Relaxed structures from a DFT study of the aqueous equilibrium [CdCl2(H2O)4] ⇌ [CdCl2(OH)(H2O)2]⁻ + H2O + H⁺

They can include metastable forms and fragments. Learned potentials proposed many of the starting structures.

A dissolved species (1 Cd, 2 Cl, 6 H and 3 O atoms, singlet), relaxed in B3LYP-D4 in a continuum of water:
12
pbc="F F F"
Cd -0.468 -0.169 0.695
Cl -1.766 -2.258 0.683
Cl -0.115 1.694 2.264
O 0.74 0.094 -1.314
O -2.161 1.042 -0.575
O 1.592 -1.293 1.347
H -1.832 1.903 -0.881
H 1.698 0.117 -1.154
H 2.343 -0.679 1.394
H 0.536 0.932 -1.761
H 1.853 -1.955 0.687
H -2.42 0.573 -1.384

A dissolved species (1 Cd, 2 Cl, 8 H and 4 O atoms, singlet), relaxed in B3LYP-D4 in a continuum of water:
15
pbc="F F F"
Cd -0.029 -0.122 -0.105
Cl -1.417 -1.076 1.756
Cl 1.358 0.865 -1.947
O -1.068 2.067 0.286
O -1.788 -0.677 -1.706
O 0.954 -2.316 -0.538
O 1.75 0.355 1.515
H 1.374 0.485 2.401
H -1.826 -0.027 -2.426
H -1.31 2.167 1.221
H 1.862 -2.225 -0.87
H -2.662 -0.636 -1.286
H 1.039 -2.837 0.277
H -0.443 2.789 0.112
H 2.206 1.188 1.313

A dissolved species (1 Cd, 2 Cl, 2 H and 1 O atoms, singlet), relaxed in B3LYP-D4 in a continuum of water:
6
pbc="F F F"
Cd -0.122 1.027 0.351
Cl 0.854 1.064 2.527
Cl -1.325 2.109 -1.4
O 0.403 -1.065 -0.493
H 0.42 -1.766 0.181
H -0.23 -1.368 -1.166

A dissolved species (1 Cd, 2 Cl, 6 H and 3 O atoms, singlet), relaxed in B3LYP-D4 in a continuum of water:
12
pbc="F F F"
Cd -0.565 0.634 0.075
Cl 0.491 2.426 1.386
Cl -2.72 0.219 -1.038
O -1.22 -0.625 2.059
O 0.498 1.337 -2.003
O 0.848 -1.232 -0.217
H -0.461 -0.809 2.636
H 1.627 -1.017 -0.756
H 1.455 1.465 -1.898
H -1.57 -1.5 1.824
H 0.412 0.659 -2.693
H 1.205 -1.558 0.626

A dissolved species (1 Cd, 2 Cl, 6 H and 3 O atoms, singlet), relaxed in B3LYP-D4 in a continuum of water:
12
pbc="F F F"
Cd 0.202 0.785 0.272
Cl -1.901 2.015 0.614
Cl 2.606 1.246 0.529
O -0.175 -1.418 -0.489
O 0.255 1.219 -2.125
O 0.078 -0.332 2.435
H 0.899 0.646 -2.571
H -0.673 -1.436 -1.323
H -0.593 1.023 -2.556
H -0.756 -0.817 2.546
H -0.714 -1.926 0.139
H 0.771 -1.006 2.53

A dissolved species (1 Cd, 2 Cl, 4 H and 2 O atoms, singlet), relaxed in B3LYP-D4 in a continuum of water:
9
pbc="F F F"
Cd 0.222 -0.89 -0.63
Cl 2.587 -1.43 -0.5
Cl -1.743 -1.802 -1.724
O -0.436 -0.659 1.606
O 0.185 1.4 -1.109
H -1.276 -0.179 1.698
H -0.639 1.827 -0.818
H 0.894 1.881 -0.652
H 0.206 -0.148 2.128

A dissolved species (1 Cd, 2 Cl, 8 H and 4 O atoms, singlet), relaxed in B3LYP-D4 in a continuum of water:
15
pbc="F F F"
Cd -0.764 -0.449 -0.105
Cl -2.75 0.325 -1.449
Cl -1.25 -2.705 0.916
O 0.287 1.699 -0.599
O -1.303 0.748 1.941
O 0.435 -1.265 -2.055
O 1.482 -0.647 0.837
H 0.235 -0.74 -2.846
H -0.257 2.155 -1.262
H -1.082 0.216 2.722
H 1.702 0.117 1.395
H -0.757 1.547 2.023
H 1.393 -1.17 -1.93
H 1.482 -1.405 1.443
H 1.148 1.574 -1.03

A dissolved species with 12 outer waters (1 Cd, 2 Cl, 32 H and 16 O atoms, singlet), relaxed in B3LYP-D4 in a continuum of water:
51
pbc="F F F"
Cd 0.148 -0.069 -1.437
Cl -1.641 -1.513 -0.166
Cl 1.971 1.298 -2.828
O -0.928 2.084 -1.059
O -1.138 -0.436 -3.375
O 1.438 -1.997 -1.74
O 1.257 0.644 0.594
H 0.549 0.627 1.288
H -0.593 -0.297 -4.186
H -1.501 2.141 -0.253
H 2.367 -1.717 -1.918
H -1.826 0.268 -3.38
H 1.524 -2.516 -0.896
H -0.185 2.699 -0.88
H 1.443 1.597 0.437
O 4.031 -0.954 -1.833
H 3.988 -0.884 -0.852
H 3.649 -0.113 -2.153
O 1.527 3.238 -0.386
H 1.994 3 -1.21
H 1.899 4.084 -0.095
O 0.259 -1.254 4.129
H -0.191 -0.545 3.623
H -0.305 -1.415 4.918
O 3.487 -0.892 0.905
H 2.71 -0.279 0.897
H 4.051 -0.603 1.638
O -1.265 -1.827 6.399
H -1.465 -1.044 6.935
H -2.135 -2.19 6.169
O -0.173 -3.211 2.228
H -0.733 -2.75 1.575
H -0.019 -2.541 2.94
O 2.041 -3.264 0.589
H 1.287 -3.262 1.228
H 2.608 -2.508 0.855
O -0.912 0.419 2.236
H -1.251 -0.283 1.641
H -1.508 1.175 2.038
O -4.11 0.543 -0.578
H -3.48 -0.196 -0.452
H -3.837 0.931 -1.438
O -2.676 2.191 1.059
H -3.338 1.653 0.552
H -3.101 3.041 1.249
O 0.682 -0.063 -5.405
H 0.441 0.572 -6.096
H 1.248 0.444 -4.786
O -2.895 1.627 -2.88
H -3.211 2.307 -3.494
H -2.18 2.044 -2.345

A dissolved species with 12 outer waters (1 Cd, 2 Cl, 30 H and 15 O atoms, singlet), relaxed in B3LYP-D4 in a continuum of water:
48
pbc="F F F"
Cd -0.702 0.762 0.959
Cl -2.488 -0.803 1.79
Cl 0.139 2.623 2.399
O 0.385 0.869 -1.11
O -2.333 2.014 -0.298
O 1.046 -0.81 1.336
H -1.934 2.905 -0.419
H 1.283 0.468 -0.985
H 1.831 -0.448 0.867
H 0.567 1.799 -1.402
H 0.799 -1.607 0.783
H -2.338 1.575 -1.179
O -0.104 -4.892 1.433
H -0.393 -4.311 2.185
H 0.675 -5.364 1.764
O -2.107 -2.16 -1.128
H -2.384 -1.829 -0.251
H -2.09 -1.352 -1.689
O 0.43 -2.844 -0.297
H -0.458 -2.618 -0.672
H 0.284 -3.646 0.264
O -4.815 2.21 0.953
H -3.953 2.151 0.483
H -5.319 2.872 0.458
O 2.901 -0.013 -0.537
H 3.009 -0.797 -1.123
H 3.313 0.777 -0.961
O -1.901 0.289 -2.445
H -1.927 0.418 -3.405
H -0.959 0.41 -2.176
O -0.921 -3.165 3.389
H -0.102 -2.685 3.663
H -1.436 -2.485 2.909
O 1.001 3.403 -1.852
H 0.378 3.896 -1.263
H 0.746 3.636 -2.758
O 2.711 -2.456 -1.79
H 1.864 -2.659 -1.321
H 2.49 -2.482 -2.733
O 3.637 2.459 -1.496
H 2.751 2.86 -1.636
H 4.09 2.544 -2.348
O -0.845 4.35 -0.086
H -0.523 4.044 0.79
H -1.146 5.263 0.042
O 1.346 -1.661 3.916
H 2.158 -2.186 3.991
H 1.344 -1.321 2.988

A dissolved species (1 Cd, 2 Cl, 5 H and 3 O atoms, charge -1, singlet), relaxed in B3LYP-D4 in a continuum of water:
11
pbc="F F F"
Cd 0.019 0.069 -0.011
Cl -2.343 0.343 -0.821
Cl 0.405 0.423 2.447
O 1.658 -0.384 -1.333
O -0.451 -2.391 0.384
O 0.459 2.509 -0.463
H 1.701 -1.347 -1.421
H 0.718 2.924 0.376
H -0.381 -2.551 1.339
H -1.393 -2.518 0.185
H -0.392 2.922 -0.683

A dissolved species (1 Cd, 2 Cl, 3 H and 2 O atoms, charge -1, singlet), relaxed in B3LYP-D4 in a continuum of water:
8
pbc="F F F"
Cd -0.49 -0.301 -0.879
Cl -0.858 1.775 -2.151
Cl -2.23 -2.036 -0.961
O -0.329 0.319 1.591
O 1.461 -0.807 -0.095
H -0.248 1.28 1.693
H 2.125 -0.24 -0.514
H 0.57 0.01 1.316

A dissolved species (1 Cd, 2 Cl, 1 H and 1 O atoms, charge -1, singlet), relaxed in B3LYP-D4 in a continuum of water:
5
pbc="F F F"
Cd 0.026 -0.086 0.407
Cl 0.367 -1.929 1.992
Cl -0.265 2.147 1.389
O 0.007 -0.486 -1.663
H -0.135 0.354 -2.124

A dissolved species (1 Cd, 2 Cl, 5 H and 3 O atoms, charge -1, singlet), relaxed in B3LYP-D4 in a continuum of water:
11
pbc="F F F"
Cd 0.006 -0.014 0.218
Cl -2.39 0.161 -0.509
Cl 0.472 0.412 2.645
O 1.685 -0.456 -1.059
O -0.324 -2.5 0.563
O 0.206 2.479 -0.292
H 1.456 -0.161 -1.952
H 0.625 2.906 0.473
H -1.242 -2.699 0.316
H 0.211 -2.945 -0.114
H -0.704 2.818 -0.29

A dissolved species (1 Cd, 2 Cl, 5 H and 3 O atoms, charge -1, singlet), relaxed in B3LYP-D4 in a continuum of water:
11
pbc="F F F"
Cd -0.006 -0.007 -0.224
Cl -1.652 -1.644 -1.183
Cl 2.012 0.472 -1.637
O -1.249 1.935 -1.219
O -0.314 0.897 1.71
O 1.246 -1.934 0.882
H 2.077 -2.043 0.392
H -0.821 2.76 -0.937
H 0.107 0.322 2.365
H 0.74 -2.739 0.683
H -2.139 1.981 -0.833

A dissolved species (1 Cd, 2 Cl, 3 H and 2 O atoms, charge -1, singlet), relaxed in B3LYP-D4 in a continuum of water:
8
pbc="F F F"
Cd 0.875 0.002 0.555
Cl 2.755 1.326 -0.321
Cl 0.477 0.048 2.983
O -1.264 0.921 -0.504
O -0.1 -1.515 -0.637
H 0.433 -1.692 -1.426
H -1.183 -0.025 -0.787
H -1.993 0.935 0.137

A dissolved species with 12 outer waters (1 Cd, 2 Cl, 29 H and 15 O atoms, charge -1, singlet), relaxed in B3LYP-D4 in a continuum of water:
47
pbc="F F F"
Cd 0.195 -0.204 -0.526
Cl -2.082 -0.295 -1.652
Cl 0.413 -0.026 2.012
O 2.135 -0.32 -1.524
O 0.075 -2.624 -0.402
O 0.315 2.195 -0.844
H 2.084 0.284 -2.285
H 1.026 2.517 -0.23
H -0.786 -2.847 0.026
H 0.812 -2.969 0.159
H -0.499 2.705 -0.609
O -1.168 2.739 2.549
H -0.608 1.961 2.354
H -1.35 3.139 1.669
O 2.459 -3.362 0.695
H 2.823 -3.188 -0.214
H 2.608 -4.307 0.852
O 1.344 1.925 -3.389
H 2.019 2.606 -3.527
H 0.952 2.133 -2.508
O -3.921 1.784 -0.037
H -3.433 1.081 -0.513
H -3.857 1.534 0.919
O 2.328 2.911 0.831
H 2.924 2.137 0.642
H 1.984 2.744 1.723
O -2.537 -2.799 0.42
H -2.555 -2.323 1.283
H -2.675 -2.093 -0.24
O 3.162 -2.71 -1.861
H 2.442 -3.191 -2.319
H 2.795 -1.773 -1.785
O -2.393 -1.285 2.746
H -2.385 -1.743 3.601
H -1.474 -0.957 2.618
O 0.672 -3.733 -2.849
H 0.512 -4.688 -2.811
H 0.349 -3.385 -1.983
O -3.569 1.271 2.644
H -2.752 1.818 2.709
H -3.243 0.349 2.731
O 3.799 0.734 0.184
H 3.18 0.321 -0.509
H 4.623 0.927 -0.286
O -1.894 3.565 -0.021
H -2.713 3.002 -0.088
H -2.13 4.443 -0.356

A dissolved species with 12 outer waters (1 Cd, 2 Cl, 31 H and 16 O atoms, charge -1, singlet), relaxed in B3LYP-D4 in a continuum of water:
50
pbc="F F F"
Cd 0.116 -0.415 -0.089
Cl 0.984 0.773 2.122
Cl 2.245 -0.269 -1.613
O -1.073 -1.756 -1.436
O -0.89 1.501 -1.129
O -1.95 -0.489 1.348
O 0.965 -2.441 0.998
H -0.99 -1.48 -2.369
H -0.74 2.377 -0.687
H -1.873 1.416 -1.233
H -2.673 -0.776 0.739
H -2.144 0.432 1.622
H 0.671 -3.157 0.375
H 0.384 -2.523 1.793
O 4.175 0.317 1.985
H 3.246 0.55 2.182
H 4.106 -0.633 1.724
O -0.544 3.871 0.154
H 0.414 3.838 0.383
H -1.005 3.53 0.948
O -3.576 1.221 -1.515
H -3.686 0.276 -1.239
H -4.085 1.734 -0.869
O -3.464 -1.351 -0.712
H -4.033 -2.125 -0.823
H -2.517 -1.594 -1.069
O -0.987 -0.942 -4.256
H -0.542 -0.075 -4.093
H -1.893 -0.712 -4.51
O 4.08 1.963 -0.285
H 3.518 1.366 -0.823
H 4.253 1.418 0.518
O 0.348 1.371 -3.571
H 1.135 0.915 -3.207
H -0.173 1.54 -2.748
O -1.789 2.242 2.169
H -2.166 2.536 3.013
H -0.894 1.906 2.389
O 2.112 3.516 0.969
H 1.785 2.746 1.479
H 2.819 3.108 0.416
O 0.014 -4.051 -0.962
H -0.47 -3.189 -1.219
H -0.681 -4.671 -0.697
O 3.702 -2.332 1.289
H 2.718 -2.398 1.219
H 3.945 -2.952 1.993
O -0.919 -2.418 2.991
H -0.618 -2.033 3.828
H -1.362 -1.678 2.51
